Relaxed structures from a DFT study of an N vacancy near the interface of SiO2 on Si3N4

They can include metastable forms and reference structures, such as a clean host or a free molecule. Learned potentials proposed many of the starting structures, and made any amorphous part.

A periodic cell (H11N80O75Si97, charge +1), relaxed in r2SCAN:
263
Lattice="11.3 0 0 0 11.3 0 0.0291 0.0511 25.4063" pbc="T T T"
O 6.265 10.128 0.144
Si 6.841 8.61 0.218
O 8.964 5.864 0.349
N 1.772 6.453 0.326
Si 3.18 9.718 0.309
N 10.692 7.844 0.418
O 10.468 10.561 0.354
Si 9.604 2.209 0.703
O 4.974 5.903 0.776
N 4.151 8.342 0.796
N 1.642 9.255 0.886
O 11.049 2.914 0.96
Si 1.123 1.987 1.065
Si 6.09 4.761 1.055
N 3.74 11.122 1.118
N 8.262 3.047 1.28
Si 3.448 3.799 1.313
Si 5.472 10.882 1.297
Si 9.986 6.578 1.367
N 6.235 1.002 1.646
O 2.526 2.513 1.68
N 5.056 3.479 1.717
N 6.593 7.945 1.808
N 9.244 0.84 1.894
Si 1.507 6.109 1.941
Si 10.6 11.093 1.908
N 11.184 5.483 1.982
Si 7.742 1.559 2.094
N 0.648 0.86 2.249
N 2.697 4.942 2.328
Si 4.989 8.38 2.348
N 7.076 5.239 2.411
Si 1.284 9.169 2.584
Si 5.485 2.134 2.736
Si 8.009 3.853 2.783
N 5.171 10.01 2.817
Si 7.348 6.88 2.893
N 9.103 7.059 2.855
H 10.26 8.998 2.885
N 10.955 9.74 2.9
Si 3.727 10.987 2.912
N 1.457 7.516 3.054
N 7.045 2.527 3.423
Si 10.962 4.581 3.423
H 3.592 6.819 3.401
N 4.363 7.421 3.643
N 2.35 10.149 3.554
N 4.276 1.238 3.657
N 0.863 3.404 3.743
N 9.476 3.811 3.703
Si 2.365 4.222 3.84
Si 0.704 1.675 3.857
H 9.681 1.533 4.112
Si 9.611 6.669 4.465
N 10.521 1.24 4.586
N 11.128 5.999 4.625
N 6.774 7.278 4.553
N 2.385 5.647 4.729
Si 1.32 6.905 4.696
N 1.932 1.104 4.957
N 3.397 3.498 4.998
Si 3.506 1.838 5.135
Si 5.175 7.129 5.117
H 7.368 2.455 5.238
N 8.487 5.486 5.165
Si 1.887 10.674 5.154
Si 9.072 3.923 5.43
N 9.132 7.832 5.688
Si 10.419 0.237 5.909
Si 7.715 6.723 5.888
N 0.366 10.285 5.856
N 8.049 2.687 5.972
Si 3.262 4.957 5.963
N 4.833 5.617 6.031
N 1.841 7.707 6.17
Si 8.525 9.237 6.205
N 8.854 10.847 6.209
H 10.948 4.851 6.288
N 3.092 10.156 6.28
H 5.561 10.699 6.415
N 5.007 8.235 6.477
N 10.277 4.148 6.578
N 4.196 1.552 6.711
Si 3.328 8.519 6.762
Si 4.306 11.151 7.007
N 2.224 5.174 7.363
N 6.962 6.569 7.391
N 10.779 0.675 7.492
Si 5.762 5.261 7.456
N 7.438 9.282 7.498
Si 7.508 2.508 7.58
Si 0.533 10.506 7.591
N 6.094 3.56 7.689
Si 1.806 6.816 7.702
Si 6.192 8.129 7.803
Si 7.999 10.93 7.812
N 6.854 0.907 7.98
Si 4.694 2.571 8.119
N 1.781 0.256 8.216
Si 10.316 3.759 8.212
N 0.628 3.109 8.317
N 3.158 7.691 8.291
Si 0.617 1.451 8.494
N 9.004 2.665 8.492
Si 1.966 4.081 8.649
N 4.313 10.881 8.728
N 3.3 3.142 8.912
N 4.878 5.567 8.867
N 0.572 7.125 8.883
N 8.957 11.04 9.204
Si 5.723 0.423 9.284
Si 0.539 8.823 9.298
N 5.593 8.177 9.447
N 10.271 4.931 9.465
Si 4.263 7.042 9.455
Si 2.738 11.049 9.529
Si 9.485 1.395 9.571
H 5.246 5.015 9.635
N 5.132 1.905 9.75
H 9.339 5.199 9.758
N 11.147 1.217 10.027
N 1.991 9.59 10.021
N 1.7 4.928 10.132
Si 0.247 5.863 10.135
N 6.52 10.649 10.295
Si 3.61 2.369 10.464
N 2.481 1.068 10.743
Si 8.107 11.141 10.703
N 11.045 8.868 10.839
N 8.489 1.537 10.941
H 8.89 7.31 10.856
Si 5.868 9.163 10.851
N 3.843 6.545 11.05
Si 2.896 5.079 11.365
Si 0.699 0.906 11.455
Si 1.296 9.298 11.547
N 3.674 3.558 11.732
Si 10.041 7.733 11.671
N 11.174 6.395 11.76
O 7.055 8.762 11.922
N 4.485 9.216 11.932
N 8.732 10.766 12.265
Si 3.79 7.676 12.353
N 1.004 10.745 12.356
Si 9.103 1.194 12.492
N 2.073 8.061 12.48
N 10.797 1.641 12.63
O 2.168 5.448 12.778
O 5.652 4.769 12.93
Si 1.123 6.678 12.939
Si 7.444 9.954 13.017
N 6.106 11.092 13.032
Si 4.553 3.591 13.276
N 9.652 8.255 13.261
Si 4.628 10.283 13.345
H 10.182 9.092 13.489
O 8.049 1.682 13.649
O 5.412 2.271 13.589
O 3.294 11.18 13.595
N 4.699 7.075 13.756
Si 6.067 5.995 13.905
O 7.518 6.777 13.852
Si 1.731 10.807 13.891
Si 6.521 1.178 13.96
Si 0.123 1.942 14.175
O 1.237 3.103 14.195
O 0.791 6.928 14.517
Si 8.472 7.966 14.486
O 3.629 3.797 14.636
O 0.902 0.611 14.689
N 7.593 9.45 14.655
O 1.528 9.472 14.738
N 4.872 9.564 14.913
O 10.271 2.271 15.235
O 6.252 5.201 15.314
Si 4.533 7.933 15.255
Si 2.279 3.315 15.439
O 6.422 0.548 15.469
Si 1.526 8.039 15.473
Si 6.314 10.204 15.646
O 3.051 7.624 15.802
O 9.192 7.764 15.913
O 2.462 1.89 16.253
O 5.639 7.419 16.346
O 1.544 4.37 16.478
Si 6.36 5.996 16.716
Si 10.254 2.028 16.831
O 10.527 5.79 16.823
O 0.831 8.24 16.908
O 8.76 1.566 17.16
Si 9.341 6.811 17.213
O 0.1 0.988 17.269
O 7.853 6.149 17.325
O 6.187 9.973 17.253
Si 1.706 0.914 17.376
Si 0.231 4.679 17.429
O 1.979 10.589 17.486
O 10.6 3.38 17.613
O 5.504 5.137 17.741
Si 1.223 9.273 18.113
O 4.696 2.797 18.366
Si 7.983 1.795 18.55
O 7.295 3.262 18.602
O 9.701 7.534 18.632
Si 5.842 10.778 18.626
O 6.839 0.714 18.719
O 2.27 1.59 18.74
Si 5.814 3.914 18.734
O 11.1 9.739 18.742
O 4.383 0.166 18.754
O 0.617 5.144 18.915
Si 3.839 1.651 19.13
O 2.084 8.414 19.217
Si 9.989 8.861 19.536
O 9.067 1.484 19.7
O 8.561 9.574 19.769
O 6.031 9.836 19.937
O 5.722 4.612 20.182
O 3.813 6.549 20.204
Si 0.739 4.979 20.516
Si 2.495 7.47 20.491
O 3.934 2.114 20.676
O 1.829 3.803 20.735
Si 7.371 9.834 20.854
O 1.31 6.444 20.972
O 10.608 8.744 21.048
Si 4.814 5.6 21.079
Si 8.962 0.982 21.234
O 10.648 4.54 21.292
Si 3.126 3.23 21.516
O 7.663 11.316 21.496
O 10.237 0.065 21.611
O 2.89 8.454 21.733
O 8.934 2.402 22.02
O 3.975 4.535 21.981
O 5.766 6.532 21.97
O 7.273 8.699 22.011
Si 10.834 9.959 22.129
Si 10.027 3.531 22.443
O 1.111 10.267 22.368
O 2.647 2.434 22.819
Si 6.794 7.389 22.857
O 11.257 2.64 22.985
Si 2.179 9.208 22.959
O 8.065 6.458 23.266
O 10.12 9.465 23.496
Si 1.377 2.897 23.67
O 9.317 4.294 23.694
O 1.411 4.582 23.746
O 1.26 8.147 23.788
O 3.647 6.52 23.986
O 3.197 9.834 24.071
Si 8.3 5.324 24.41
N 6.085 7.769 24.377
Si 2.509 5.475 24.556
H 9.524 1.737 24.751
O 1.462 1.846 24.911
O 6.888 4.723 24.999
Si 4.675 7.143 25.109
Si 9.934 9.252 25.076
O 3.327 4.213 25.175
O 8.415 8.871 25.345
Si 1.052 7.976 25.373

A periodic cell (H11N80O75Si97, charge +1), relaxed in r2SCAN:
263
Lattice="11.3 0 0 0 11.3 0 0.0291 0.0511 25.4063" pbc="T T T"
O 6.354 10.109 0.122
Si 6.907 8.579 0.239
N 1.813 6.406 0.331
Si 3.246 9.691 0.268
O 9.002 5.883 0.388
N 10.757 7.819 0.437
O 10.534 10.541 0.365
Si 9.652 2.213 0.698
O 5.004 5.902 0.82
N 4.216 8.34 0.808
N 1.699 9.221 0.82
O 11.115 2.881 0.969
Si 1.186 1.958 1.058
Si 6.143 4.785 1.107
N 3.813 11.114 1.053
Si 5.555 10.885 1.25
N 8.337 3.066 1.322
Si 3.496 3.777 1.324
Si 10.027 6.581 1.423
N 6.288 1.018 1.619
O 2.589 2.473 1.675
N 5.105 3.491 1.747
N 9.281 0.825 1.841
N 6.657 7.931 1.834
Si 1.535 6.063 1.946
Si 10.632 11.079 1.925
N 11.211 5.45 2.021
Si 7.801 1.564 2.096
N 0.718 0.828 2.25
N 2.705 4.885 2.341
Si 5.063 8.39 2.365
N 7.132 5.256 2.464
Si 1.32 9.109 2.494
Si 5.538 2.134 2.723
Si 8.056 3.861 2.828
N 5.251 10.037 2.78
Si 3.808 10.987 2.83
N 9.183 7.097 2.922
H 10.317 8.986 2.946
N 11.031 9.708 2.881
Si 7.426 6.906 2.973
N 1.507 7.487 3.041
N 7.086 2.509 3.433
N 2.446 10.094 3.422
Si 10.988 4.576 3.489
H 3.655 6.871 3.475
N 4.285 1.237 3.628
N 4.426 7.483 3.697
Si 0.653 1.618 3.836
N 0.877 3.347 3.804
N 9.504 3.805 3.783
Si 2.387 4.189 3.868
H 9.7 1.704 4.209
N 10.444 1.053 4.43
Si 9.689 6.727 4.571
N 6.852 7.388 4.601
N 2.44 5.636 4.718
N 11.189 5.984 4.661
Si 1.38 6.894 4.701
N 3.425 3.489 5.037
Si 2.001 10.44 4.997
N 1.987 1.03 5.058
Si 3.618 1.841 5.134
N 8.463 5.566 5.134
H 7.42 2.455 5.229
Si 5.266 7.203 5.17
Si 9.034 4.021 5.49
N 0.503 10.435 5.811
Si 10.354 0.182 5.888
N 9.301 7.794 5.902
N 8.064 2.711 5.988
Si 3.317 4.994 5.977
N 4.885 5.657 6.027
Si 7.812 6.857 5.951
N 1.907 7.741 6.156
N 3.143 10.171 6.258
H 10.825 5.043 6.412
H 5.657 10.654 6.376
N 9.055 10.637 6.497
Si 1.221 0.507 6.644
N 5.087 8.267 6.58
N 4.279 1.536 6.691
N 10.171 4.318 6.687
Si 3.395 8.527 6.842
Si 4.415 11.129 6.969
N 11.024 1.224 7.053
Si 9.357 8.999 7.103
N 2.26 5.232 7.355
N 7.023 6.554 7.423
Si 5.805 5.282 7.456
Si 7.471 2.491 7.577
N 6.075 3.557 7.693
Si 1.799 6.864 7.715
N 7.692 9.152 7.833
Si 6.337 8.123 7.904
Si 7.999 10.874 7.861
N 6.821 0.867 7.968
N 1.903 0.775 8.124
Si 4.664 2.6 8.131
Si 10.205 3.902 8.306
N 3.144 7.724 8.353
Si 0.49 1.67 8.514
N 8.941 2.726 8.529
N 0.533 3.328 8.455
Si 1.952 4.189 8.668
N 4.237 10.835 8.683
N 0.483 7.097 8.803
N 3.267 3.206 8.905
N 4.901 5.577 8.857
Si 11.253 8.77 9.047
Si 5.651 0.394 9.273
N 8.924 11.179 9.261
Si 2.569 11.118 9.359
Si 4.286 7.041 9.464
N 5.608 8.164 9.492
H 5.253 5.017 9.626
N 10.127 5.03 9.581
N 1.485 9.775 9.63
Si 9.358 1.518 9.664
N 5.044 1.875 9.727
N 11.039 1.285 9.981
N 1.689 5.047 10.139
H 9.278 5.088 10.123
Si 0.188 5.913 10.14
N 6.473 10.673 10.313
Si 3.527 2.373 10.441
N 2.38 1.068 10.693
N 10.773 8.787 10.725
Si 8.044 11.206 10.736
Si 5.852 9.171 10.867
N 8.378 1.625 11.027
H 8.692 7.144 11.005
N 3.876 6.542 11.055
Si 1.074 9.29 11.262
Si 0.623 0.904 11.384
Si 2.881 5.118 11.368
N 3.607 3.557 11.72
Si 9.88 7.662 11.695
N 11.091 6.396 11.772
N 4.442 9.243 11.901
O 7.024 8.796 11.957
N 1.962 8.096 12.226
N 0.904 10.692 12.202
Si 3.713 7.72 12.295
N 8.688 10.812 12.288
Si 9.045 1.23 12.541
N 10.754 1.651 12.592
O 2.15 5.515 12.77
O 5.561 4.806 12.92
Si 1.078 6.734 12.863
Si 7.41 9.99 13.043
N 6.066 11.122 13.045
Si 4.49 3.603 13.262
N 9.556 8.252 13.273
Si 4.584 10.307 13.316
H 10.156 9.039 13.506
O 3.231 11.189 13.464
O 5.371 2.3 13.583
O 8.004 1.702 13.715
N 4.595 7.128 13.743
Si 1.679 10.764 13.728
Si 5.958 6.034 13.901
O 7.413 6.814 13.88
Si 6.466 1.205 13.982
Si 0.1 1.915 14.134
O 1.178 3.106 14.184
O 0.781 6.983 14.447
Si 8.389 7.989 14.508
O 0.888 0.569 14.569
O 3.569 3.806 14.621
O 1.56 9.448 14.617
N 7.536 9.486 14.681
N 4.803 9.608 14.905
O 10.24 2.185 15.203
O 6.142 5.223 15.306
Si 4.468 7.974 15.251
Si 2.225 3.315 15.42
Si 1.496 8.067 15.435
O 6.341 0.581 15.491
Si 6.246 10.236 15.654
O 3.003 7.652 15.841
O 9.144 7.786 15.919
O 2.415 1.879 16.211
O 5.587 7.448 16.331
O 1.499 4.367 16.468
Si 6.302 6.019 16.703
Si 10.227 1.987 16.803
O 10.489 5.8 16.819
O 0.761 8.298 16.845
O 0.089 0.969 17.25
O 8.746 1.513 17.171
Si 9.298 6.82 17.207
O 7.806 6.16 17.296
O 6.144 9.984 17.259
Si 1.696 0.907 17.354
Si 0.178 4.666 17.409
O 10.544 3.366 17.547
O 1.975 10.584 17.472
O 5.48 5.154 17.752
Si 1.207 9.269 18.084
O 4.697 2.795 18.341
Si 7.975 1.784 18.558
O 7.292 3.257 18.573
O 9.669 7.536 18.63
Si 5.827 10.777 18.645
O 2.267 1.598 18.707
Si 5.813 3.914 18.719
O 4.368 0.163 18.767
O 6.825 0.712 18.75
O 11.1 9.73 18.751
O 0.557 5.095 18.908
Si 3.833 1.657 19.109
O 2.08 8.374 19.154
Si 9.98 8.857 19.538
O 9.054 1.494 19.722
O 8.56 9.583 19.775
O 6.028 9.832 19.954
O 5.734 4.594 20.178
O 3.835 6.538 20.183
Si 2.504 7.45 20.441
Si 0.727 4.961 20.506
O 3.937 2.124 20.651
O 1.827 3.794 20.727
O 1.316 6.429 20.926
Si 7.373 9.831 20.866
Si 4.833 5.595 21.071
O 10.601 8.732 21.051
Si 8.968 0.976 21.253
O 10.654 4.532 21.318
Si 3.131 3.232 21.5
O 7.669 11.309 21.516
O 10.242 0.05 21.626
O 2.896 8.441 21.678
O 3.976 4.539 21.971
O 5.79 6.517 21.973
O 7.29 8.684 22.017
O 8.954 2.391 22.054
Si 10.845 9.941 22.135
O 1.127 10.236 22.372
Si 10.046 3.523 22.474
O 2.67 2.417 22.798
Si 6.825 7.368 22.865
Si 2.203 9.167 22.929
O 11.282 2.632 23.004
O 8.099 6.439 23.278
O 10.162 9.436 23.514
Si 1.413 2.876 23.668
O 9.355 4.29 23.736
O 1.467 4.557 23.754
O 1.306 8.081 23.754
O 3.704 6.5 24.007
O 3.249 9.778 24.03
Si 8.342 5.331 24.45
N 6.139 7.742 24.399
Si 2.57 5.443 24.562
H 9.554 1.782 24.734
O 1.516 1.816 24.903
O 6.932 4.734 25.048
Si 4.728 7.128 25.133
Si 9.995 9.23 25.098
O 3.391 4.186 25.183
Si 1.1 7.923 25.34
O 8.482 8.835 25.376

A periodic cell (H11N80O75Si97, charge +2, net moment 1 μB), relaxed in r2SCAN:
263
Lattice="11.3 0 0 0 11.3 0 0.0291 0.0511 25.4063" pbc="T T T"
O 6.279 10.112 0.148
Si 6.856 8.595 0.218
N 1.786 6.446 0.317
Si 3.19 9.708 0.303
O 10.487 10.548 0.345
O 8.964 5.854 0.357
N 10.705 7.836 0.42
Si 9.62 2.188 0.682
O 4.981 5.898 0.78
N 4.165 8.333 0.798
N 1.653 9.246 0.883
O 11.053 2.905 0.965
Si 6.089 4.747 1.04
Si 1.131 1.98 1.058
N 3.749 11.109 1.121
N 8.27 3.017 1.255
Si 3.456 3.788 1.305
Si 5.479 10.864 1.294
Si 10.001 6.567 1.357
N 6.24 0.984 1.642
O 2.527 2.51 1.688
N 5.064 3.465 1.713
N 6.61 7.932 1.82
N 9.258 0.822 1.895
Si 1.529 6.106 1.929
Si 10.616 11.077 1.894
N 11.202 5.482 1.977
Si 7.752 1.531 2.076
N 0.654 0.854 2.248
N 2.713 4.936 2.324
Si 5 8.366 2.346
N 7.086 5.214 2.399
Si 1.298 9.163 2.576
Si 5.495 2.119 2.728
Si 8.013 3.826 2.742
N 5.181 9.995 2.822
Si 7.364 6.848 2.878
N 9.115 7.021 2.875
H 10.273 8.989 2.865
N 10.966 9.732 2.9
Si 3.737 10.974 2.91
N 1.476 7.51 3.045
N 7.063 2.508 3.412
Si 10.976 4.588 3.41
H 3.666 6.749 3.384
N 4.391 7.4 3.649
N 2.358 10.143 3.555
N 4.286 1.228 3.657
N 9.47 3.835 3.685
Si 0.71 1.672 3.846
N 0.863 3.408 3.752
Si 2.375 4.217 3.832
H 9.697 1.399 4.004
Si 9.652 6.688 4.481
N 10.515 1.271 4.584
N 11.157 5.999 4.634
N 6.812 7.151 4.568
N 2.408 5.643 4.721
Si 1.354 6.909 4.681
N 1.932 1.104 4.954
N 3.4 3.49 4.995
Si 3.513 1.831 5.127
Si 5.192 7.087 5.123
Si 1.891 10.672 5.148
H 7.377 2.404 5.224
N 8.598 5.468 5.308
Si 9.082 3.842 5.386
N 9.132 7.841 5.696
Si 10.42 0.242 5.893
Si 7.748 6.717 5.942
N 0.366 10.289 5.851
N 8.043 2.657 5.968
Si 3.267 4.946 5.96
N 4.836 5.604 6.05
H 10.993 4.811 6.24
N 1.859 7.714 6.153
Si 8.537 9.25 6.22
N 8.854 10.858 6.206
N 3.099 10.161 6.278
H 5.564 10.692 6.431
N 5.032 8.225 6.461
N 10.293 4.142 6.564
N 4.199 1.552 6.706
Si 3.346 8.523 6.744
Si 4.308 11.155 7.012
N 2.217 5.184 7.35
N 6.966 6.568 7.42
N 10.776 0.699 7.47
Si 5.758 5.259 7.478
N 7.45 9.287 7.51
Si 7.486 2.507 7.581
Si 0.531 10.522 7.583
N 6.085 3.559 7.687
Si 1.814 6.833 7.687
Si 6.2 8.136 7.816
Si 8.001 10.943 7.822
N 6.85 0.913 7.982
Si 4.675 2.571 8.114
N 1.773 0.282 8.21
Si 10.274 3.799 8.248
N 0.586 3.153 8.274
N 3.175 7.696 8.274
Si 0.602 1.471 8.471
N 8.983 2.697 8.492
Si 1.96 4.109 8.642
N 4.304 10.89 8.731
N 3.268 3.135 8.897
N 4.87 5.565 8.882
N 0.579 7.141 8.865
N 8.965 11.071 9.207
Si 5.713 0.432 9.29
Si 0.531 8.84 9.289
N 5.593 8.185 9.45
N 10.238 4.991 9.455
Si 4.264 7.051 9.461
Si 2.728 11.065 9.527
Si 9.473 1.427 9.583
N 5.115 1.918 9.742
H 5.237 5.02 9.657
H 9.325 5.181 9.848
N 11.149 1.286 10.014
N 1.981 9.602 10.006
N 1.68 4.934 10.125
Si 0.244 5.9 10.131
N 6.523 10.658 10.285
Si 3.596 2.381 10.466
N 2.469 1.081 10.74
Si 8.104 11.16 10.71
H 8.877 7.327 10.849
N 11.035 8.881 10.824
N 8.481 1.56 10.946
Si 5.867 9.176 10.858
N 3.823 6.558 11.046
Si 2.883 5.091 11.367
Si 0.692 0.93 11.457
Si 1.287 9.311 11.539
N 3.663 3.572 11.724
N 11.164 6.415 11.749
Si 10.025 7.754 11.667
O 7.059 8.779 11.919
N 4.48 9.227 11.925
N 0.995 10.76 12.34
N 8.729 10.786 12.266
Si 3.782 7.69 12.353
Si 9.096 1.214 12.502
N 2.062 8.073 12.466
N 10.793 1.662 12.623
O 2.147 5.458 12.77
O 5.64 4.783 12.918
Si 1.112 6.694 12.938
Si 7.443 9.968 13.023
N 6.102 11.104 13.025
Si 4.547 3.605 13.277
N 9.641 8.271 13.256
Si 4.625 10.294 13.346
H 10.186 9.095 13.499
O 5.403 2.28 13.574
O 3.285 11.187 13.579
O 8.038 1.7 13.65
N 4.688 7.087 13.749
O 7.508 6.792 13.84
Si 6.059 6.007 13.9
Si 1.723 10.817 13.883
Si 6.511 1.189 13.96
Si 0.118 1.957 14.176
O 1.233 3.115 14.191
O 0.778 6.943 14.511
Si 8.464 7.974 14.486
O 3.621 3.809 14.629
O 0.892 0.62 14.675
O 1.516 9.479 14.721
N 7.589 9.461 14.656
N 4.868 9.573 14.909
O 10.261 2.275 15.229
O 6.245 5.208 15.304
Si 4.525 7.942 15.253
Si 2.274 3.322 15.441
O 6.41 0.557 15.465
Si 1.515 8.052 15.472
Si 6.308 10.213 15.652
O 3.041 7.634 15.792
O 9.194 7.768 15.904
O 2.459 1.893 16.242
O 5.633 7.423 16.337
O 1.54 4.376 16.477
Si 6.356 5.999 16.711
Si 10.248 2.031 16.829
O 10.527 5.796 16.82
O 0.822 8.254 16.904
O 8.758 1.561 17.16
Si 9.34 6.816 17.209
O 0.1 0.994 17.258
O 7.85 6.157 17.314
O 6.183 9.977 17.253
Si 1.705 0.92 17.373
Si 0.225 4.682 17.43
O 1.979 10.594 17.48
O 10.592 3.385 17.606
O 5.503 5.138 17.734
Si 1.222 9.282 18.113
O 4.697 2.797 18.356
Si 7.981 1.795 18.55
O 7.295 3.263 18.596
O 9.699 7.542 18.625
Si 5.838 10.78 18.631
O 6.837 0.714 18.723
O 2.271 1.598 18.733
Si 5.814 3.914 18.727
O 11.1 9.748 18.743
O 4.38 0.166 18.754
O 0.612 5.143 18.916
Si 3.84 1.654 19.124
O 2.083 8.415 19.211
Si 9.989 8.866 19.532
O 9.065 1.486 19.703
O 8.562 9.578 19.772
O 6.029 9.835 19.94
O 5.721 4.611 20.175
O 3.819 6.554 20.202
Si 0.74 4.98 20.516
Si 2.498 7.471 20.483
O 3.939 2.117 20.669
O 1.827 3.801 20.739
Si 7.37 9.835 20.854
O 1.315 6.444 20.971
O 10.612 8.745 21.043
Si 4.817 5.599 21.074
Si 8.959 0.982 21.234
O 10.651 4.541 21.3
Si 3.13 3.231 21.509
O 7.661 11.315 21.5
O 10.234 0.065 21.618
O 2.892 8.456 21.726
O 8.934 2.401 22.026
O 3.975 4.538 21.98
O 5.773 6.524 21.973
O 7.277 8.698 22.014
Si 10.834 9.958 22.122
Si 10.032 3.525 22.441
O 1.109 10.268 22.377
O 2.657 2.43 22.815
Si 6.804 7.383 22.849
O 11.259 2.631 22.987
Si 2.182 9.207 22.951
O 8.077 6.454 23.268
O 10.119 9.451 23.49
Si 1.384 2.888 23.658
O 9.331 4.283 23.706
O 1.417 4.573 23.748
O 1.266 8.143 23.783
O 3.66 6.512 23.982
O 3.206 9.823 24.069
Si 8.309 5.317 24.404
N 6.101 7.754 24.382
Si 2.522 5.465 24.543
H 9.552 1.699 24.738
O 1.472 1.841 24.909
O 6.896 4.713 24.995
Si 4.686 7.135 25.103
Si 9.944 9.241 25.066
O 3.341 4.206 25.17
Si 1.064 7.967 25.364
O 8.432 8.861 25.369
